Relaxed point defects in NiHf3S6 (R3)

Each is one defect in a periodic cell, named by the atoms that it adds and removes. Nearby atoms may have rearranged, and its site needn't be the most stable one. Unless it was free, the lattice is the bulk crystal's, which may come from another functional.

One interstitial H atom (HHf18Ni6S36, charge +1), relaxed in r2SCAN:
61
Lattice="-3.1396 -9.0634 5.8484 -9.4189 1.8127 5.8484 -9.4189 -1.8127 -5.8484" pbc="T T T"
S -11.581 -1.771 -4.351
Ni -9.434 -1.8 -3.793
S -15.698 -1.794 -1.465
S -9.418 -1.799 -1.47
S -9.423 -5.43 -1.444
S -12.557 -3.609 -1.43
S -6.278 -3.617 -1.428
Hf -13.623 -9.041 0.021
Hf -10.446 -7.238 0.018
Hf -13.601 -5.413 0.011
Hf -7.345 -5.416 0.009
Hf -10.473 -3.639 0.005
Hf -4.196 -3.634 0.025
Hf -13.576 -1.777 0.004
Hf -7.302 -1.806 0.007
Hf -16.641 -3.62 0.075
S -17.798 -1.841 1.446
S -11.506 -9.014 1.469
S -14.632 -7.262 1.469
S -8.352 -7.271 1.469
S -11.556 -5.441 1.466
S -5.28 -5.443 1.467
S -14.599 -3.58 1.494
S -8.358 -3.583 1.468
S -11.49 -1.834 1.461
S -5.207 -1.832 1.46
S -14.703 -0.011 1.468
S -8.42 -0.009 1.462
Ni -9.432 -5.428 2.042
Ni -12.569 0.014 2.042
Ni -6.284 0.01 2.038
Ni -15.711 -5.418 2.054
H -9.408 -1.758 3.142
S -9.432 -9.053 4.395
S -15.71 -9.046 4.398
S -18.846 -7.238 4.423
S -12.566 -7.24 4.419
S -6.289 -7.223 4.423
S -15.71 -5.427 4.377
S -9.43 -5.424 4.383
S -3.141 -5.417 4.374
S -12.56 -3.625 4.412
S -6.283 -3.594 4.414
S -12.568 0.028 4.384
S -9.426 -1.79 4.494
Hf -13.633 -9.031 5.845
Hf -19.914 -9.03 5.868
Hf -7.368 -9.019 5.854
Hf -16.77 -7.255 5.875
Hf -10.476 -7.273 5.856
Hf -13.617 -5.439 5.865
Hf -7.31 -5.411 5.868
Hf -10.546 -3.703 5.913
Hf -10.519 0.122 5.92
S -14.645 -7.208 7.316
S -8.372 -7.195 7.315
S -11.517 -5.493 7.338
S -8.421 -3.596 7.294
S -11.479 -1.782 7.294
Ni -12.564 -3.615 7.899
S -12.583 -7.236 10.261

One interstitial H atom (HHf18Ni6S36, charge -1), relaxed in r2SCAN:
61
Lattice="-3.1396 -9.0634 5.8484 -9.4189 1.8127 5.8484 -9.4189 -1.8127 -5.8484" pbc="T T T"
Ni -9.424 -1.815 -3.813
S -6.338 -3.525 -1.491
S -15.692 -1.811 -1.463
S -9.425 -1.785 -1.471
S -9.379 -5.439 -1.428
S -12.546 -3.623 -1.423
Hf -13.609 -9.092 0.017
Hf -10.411 -7.231 0.004
Hf -13.599 -5.422 0.007
Hf -7.161 -5.425 -0.03
Hf -16.74 -3.64 0.033
Hf -10.434 -3.647 0.007
Hf -13.569 -1.804 0.026
Hf -7.322 -1.793 0.035
Hf -4.22 -0.01 0.021
S -8.329 -7.266 1.441
S -8.333 -3.608 1.44
S -5.21 -1.869 1.427
S -11.493 -9.026 1.462
S -14.603 -7.292 1.457
S -11.54 -5.455 1.454
S -14.617 -3.594 1.478
S -17.777 -1.853 1.466
S -11.466 -1.84 1.451
S -14.701 -0.031 1.477
S -8.424 0.004 1.472
S -2.139 -0.024 1.464
S -5.389 -5.438 1.736
Ni -15.684 -5.449 2.023
Ni -9.425 -5.437 2.033
Ni -12.569 -0.01 2.042
Ni -6.289 0.011 2.043
S -15.756 -5.544 4.332
S -12.368 -3.627 4.291
S -15.71 -9.072 4.41
S -9.433 -9.041 4.412
S -18.845 -7.266 4.427
S -6.278 -7.264 4.438
S -12.575 -7.203 4.437
S -9.386 -5.439 4.381
S -3.126 -5.436 4.371
S -6.277 -3.625 4.428
S -9.387 -1.801 4.431
S -12.573 -0.019 4.383
H -14.567 -3.631 5.224
Hf -13.643 -5.267 5.796
Hf -13.665 -1.992 5.774
Hf -19.901 -9.049 5.87
Hf -13.633 -9.008 5.863
Hf -16.76 -7.277 5.897
Hf -10.487 -7.253 5.868
Hf -7.303 -5.451 5.875
Hf -10.462 -3.611 5.868
Hf -10.463 -0.006 5.861
S -14.64 -7.19 7.294
S -8.361 -7.216 7.32
S -11.528 -5.453 7.285
S -8.399 -3.644 7.325
S -11.539 -1.784 7.278
Ni -12.64 -3.621 7.819
S -12.563 -7.26 10.257

One interstitial H atom (HHf18Ni6S36, atomic moments summing to 1 μB), relaxed in r2SCAN:
61
Lattice="-3.1396 -9.0634 5.8484 -9.4189 1.8127 5.8484 -9.4189 -1.8127 -5.8484" pbc="T T T"
Ni -9.416 -1.799 -3.812
S -9.435 -5.434 -1.465
S -15.695 -1.795 -1.467
S -9.414 -1.782 -1.482
S -12.568 -3.62 -1.441
S -6.267 -3.61 -1.45
Hf -10.463 -7.247 -0.007
Hf -13.648 -5.42 0.001
Hf -7.351 -5.402 -0.024
Hf -10.477 -3.625 -0.012
Hf -13.575 -1.797 0.005
Hf -7.294 -1.784 -0.006
S -8.351 -7.275 1.424
S -11.563 -5.445 1.433
S -5.304 -5.442 1.446
S -8.359 -3.576 1.433
S -5.199 -1.879 1.443
S -11.474 -1.838 1.446
S -11.506 -9.013 1.459
S -14.657 -7.277 1.463
S -14.615 -3.57 1.461
S -17.759 -1.83 1.453
S -14.697 -0.012 1.453
S -8.389 0.008 1.462
S -2.126 -0.044 1.457
S -17.789 -5.32 1.558
Ni -9.428 -5.43 1.986
Ni -12.565 -0.005 2.027
Ni -15.672 -5.409 2.072
Ni -6.269 -0.044 2.064
S -9.415 -5.435 4.225
S -15.682 -9.06 4.4
S -9.42 -9.021 4.426
S -18.839 -7.248 4.407
S -12.508 -7.232 4.445
S -6.306 -7.22 4.444
S -15.701 -5.428 4.378
S -3.17 -5.43 4.384
S -12.513 -3.652 4.432
S -6.319 -3.649 4.433
S -9.424 -1.861 4.446
S -12.538 -0.017 4.362
Hf -7.329 -9.064 5.83
Hf -13.592 -5.435 5.845
Hf -13.594 -1.852 5.841
Hf -7.325 -1.821 5.844
Hf -19.912 -9.033 5.854
Hf -13.595 -9.019 5.862
Hf -16.748 -7.271 5.857
Hf -4.222 -7.268 5.876
Hf -10.395 -7.149 5.931
Hf -7.446 -5.442 5.928
Hf -10.407 -3.737 5.922
Hf -10.436 -0.026 5.863
H -9.416 -5.441 6.5
S -14.652 -7.212 7.313
S -11.489 -1.817 7.306
S -8.253 -7.329 7.398
S -11.617 -5.501 7.404
Ni -12.608 -3.621 7.921
S -12.581 -7.253 10.261
